Relaxed structures: P6/mmm MgB2(10-11) on P63mc MgTe(10-10)

5 cells of MgB2(10-11) on 2 of MgTe(10-10), with [10-1-2] along [1-21-3]; the film is strained by +3.1% and −2.4% in the plane and +0.2% along its normal. The learned potential PET-MAD placed the film on the substrate, for up to three pairs of terminations. DFT then relaxed up to 6 Å on each side of the interface, with the rest of the substrate held and the rest of the film rigid, and the same atoms of each slab alone.

The interface (60 B, 50 Mg and 20 Te atoms), relaxed in r2SCAN+rVV10:
130
Lattice="4.5544 7.4361 0 -4.5544 7.4361 0 0 0 44.8" pbc="T T F"
Te -0.002 4.424 7.148
Te -0.002 11.861 7.148
Mg 0.001 6.939 8.008
Mg 0.001 14.375 8.008
Mg -2.278 3.749 8.571
Mg 2.276 3.749 8.571
Te -2.275 8.317 8.705
Te 2.28 8.317 8.705
Te -2.277 4.636 11.275
Te 2.277 4.636 11.275
Mg -2.279 7.42 11.367
Mg 2.276 7.42 11.367
Te 0 0.947 12.62
Mg 0 3.738 12.62
Te 0 8.383 12.62
Mg 0 11.174 12.62
Mg 0 0.02 15.25
Te 0 4.665 15.25
Mg 0 7.456 15.25
Te 0 12.101 15.25
Mg -2.277 3.738 16.564
Mg 2.277 3.738 16.564
Te -2.277 8.383 16.564
Te 2.277 8.383 16.564
Te -2.277 4.665 19.194
Te 2.277 4.665 19.194
Mg -2.277 7.456 19.194
Mg 2.277 7.456 19.194
Te -0.012 0.925 20.477
Mg -0.002 3.729 20.479
Te 0.02 8.411 20.471
Mg 0.004 11.191 20.558
Te 0.134 4.746 23.038
Mg -0.141 14.612 22.989
Mg 0.297 7.538 23.097
Te -0.094 11.846 23.316
Te -2.29 7.924 24.137
Te 2.551 8.652 24.413
Mg 2.041 3.345 24.48
Mg -2.171 4.981 24.614
B 2.423 7.714 26.574
B 1.624 3.367 26.742
B -1.155 4.795 26.751
Mg 1.23 5.685 26.839
B 0.61 13.653 26.809
Mg 0.421 1.287 26.908
Mg -1.443 7.211 26.909
B -0.256 9.225 26.885
Mg -0.616 11.664 26.918
Mg 2.173 10.169 26.992
B 3.619 6.651 27.146
B 0.001 3.661 27.183
B -2.739 5.153 27.17
B 0.885 8.104 27.219
B -1.802 9.648 27.278
B -0.57 2.715 28.713
B 3.129 5.746 28.724
B 0.356 7.22 28.746
B -2.355 8.681 28.755
B 1.255 11.666 28.751
Mg 1.874 3.672 29.13
Mg -0.868 5.146 29.14
Mg 2.765 8.109 29.105
Mg -3.593 6.642 29.177
Mg 0.039 9.617 29.201
B 0.584 1.589 29.406
B 1.499 6.057 29.398
B -1.244 7.513 29.437
B 2.396 10.508 29.414
B -0.333 12.007 29.427
B 0.048 0.676 30.868
B 0.965 5.129 30.854
B -1.776 6.611 30.867
B 1.877 9.592 30.868
B -0.856 11.086 30.864
Mg -0.31 3.044 31.225
Mg 3.332 6.019 31.224
Mg 0.604 7.501 31.23
Mg -2.131 8.992 31.233
Mg 1.511 11.966 31.232
B 2.07 3.926 31.582
B -0.663 5.414 31.582
B -3.396 6.901 31.582
B 2.981 8.388 31.582
B 0.248 9.875 31.582
B 1.515 3.017 32.994
B -1.218 4.504 32.994
B 2.426 7.478 32.994
B -0.307 8.966 32.994
B 0.604 13.427 32.994
Mg 0.257 0.935 33.327
Mg 1.168 5.396 33.327
Mg -1.565 6.884 33.327
Mg 2.079 9.858 33.327
Mg -0.654 11.345 33.327
B -0.112 3.3 33.69
B -2.844 4.787 33.69
B 3.532 6.274 33.69
B 0.799 7.762 33.69
B -1.934 9.249 33.69
B -0.637 2.392 35.127
B 3.006 5.366 35.127
B 0.273 6.854 35.127
B -2.459 8.341 35.127
B 1.184 11.315 35.127
Mg 1.722 3.298 35.362
Mg -1.01 4.786 35.362
Mg -3.743 6.273 35.362
Mg 2.633 7.76 35.362
Mg -0.1 9.247 35.362
B 0.499 1.248 35.811
B 1.41 5.709 35.811
B -1.322 7.197 35.811
B 2.321 10.171 35.811
B -0.411 11.658 35.811
B -0.05 0.34 37.395
B 0.861 4.802 37.395
B -1.871 6.289 37.395
B 1.772 9.264 37.395
B -0.96 10.751 37.395
Mg -0.401 2.743 37.587
Mg 3.242 5.717 37.587
Mg 0.509 7.204 37.587
Mg -2.223 8.692 37.587
Mg 1.42 11.666 37.587
B 2.018 3.68 37.722
B -0.715 5.167 37.722
B -3.447 6.654 37.722
B 2.929 8.141 37.722
B 0.196 9.629 37.722

The strained slab of P6/mmm MgB2(10-11) alone (60 B and 30 Mg atoms), relaxed in r2SCAN+rVV10:
90
Lattice="4.5544 7.4361 0 -4.5544 7.4361 0 0 0 24" pbc="T T F"
B 1.539 3.21 6.472
B -1.194 4.697 6.473
B 2.45 7.672 6.472
B -0.283 9.159 6.472
B 0.628 13.621 6.472
Mg 0.322 1.176 6.662
Mg 1.233 5.638 6.662
Mg -1.499 7.125 6.663
Mg 2.144 10.1 6.662
Mg -0.588 11.587 6.663
B -0.034 3.59 6.797
B -2.767 5.077 6.798
B 3.609 6.564 6.798
B 0.876 8.051 6.798
B -1.856 9.538 6.799
B -0.559 2.699 8.442
B 3.085 5.672 8.442
B 0.352 7.16 8.442
B -2.381 8.647 8.443
B 1.263 11.622 8.442
Mg 1.872 3.621 8.889
Mg -0.861 5.108 8.889
Mg -3.594 6.596 8.889
Mg 2.783 8.083 8.889
Mg 0.05 9.57 8.889
B 0.578 1.558 9.107
B 1.49 6.019 9.107
B -1.243 7.507 9.106
B 2.4 10.481 9.107
B -0.332 11.968 9.107
B 0.054 0.633 10.578
B 0.965 5.095 10.578
B -1.768 6.582 10.578
B 1.876 9.557 10.578
B -0.857 11.044 10.578
Mg -0.305 3.01 10.946
Mg 3.339 5.984 10.946
Mg 0.606 7.471 10.946
Mg -2.127 8.959 10.946
Mg 1.517 11.933 10.946
B 2.071 3.898 11.294
B -0.661 5.385 11.294
B -3.394 6.872 11.294
B 2.982 8.36 11.294
B 0.25 9.847 11.294
B 1.517 2.988 12.706
B -1.216 4.475 12.706
B 2.428 7.45 12.706
B -0.305 8.937 12.706
B 0.606 13.399 12.706
Mg 0.259 0.906 13.039
Mg 1.17 5.368 13.039
Mg -1.563 6.855 13.039
Mg 2.08 9.829 13.039
Mg -0.652 11.317 13.039
B -0.11 3.271 13.401
B -2.842 4.759 13.401
B 3.534 6.246 13.401
B 0.801 7.733 13.401
B -1.932 9.22 13.401
B -0.636 2.363 14.839
B 3.008 5.338 14.839
B 0.275 6.825 14.839
B -2.457 8.312 14.839
B 1.186 11.287 14.839
Mg 1.724 3.27 15.074
Mg -1.009 4.757 15.074
Mg -3.741 6.244 15.074
Mg 2.635 7.732 15.074
Mg -0.098 9.219 15.074
B 0.501 1.219 15.524
B 1.412 5.681 15.524
B -1.321 7.168 15.524
B 2.323 10.142 15.524
B -0.41 11.63 15.524
B -0.048 0.312 17.107
B 0.863 4.773 17.107
B -1.87 6.26 17.107
B 1.774 9.235 17.107
B -0.959 10.722 17.107
Mg -0.4 2.714 17.299
Mg 3.244 5.689 17.299
Mg 0.511 7.176 17.299
Mg -2.221 8.663 17.299
Mg 1.422 11.638 17.299
B 2.02 3.651 17.433
B -0.713 5.138 17.433
B -3.445 6.626 17.433
B 2.931 8.113 17.433
B 0.198 9.6 17.433
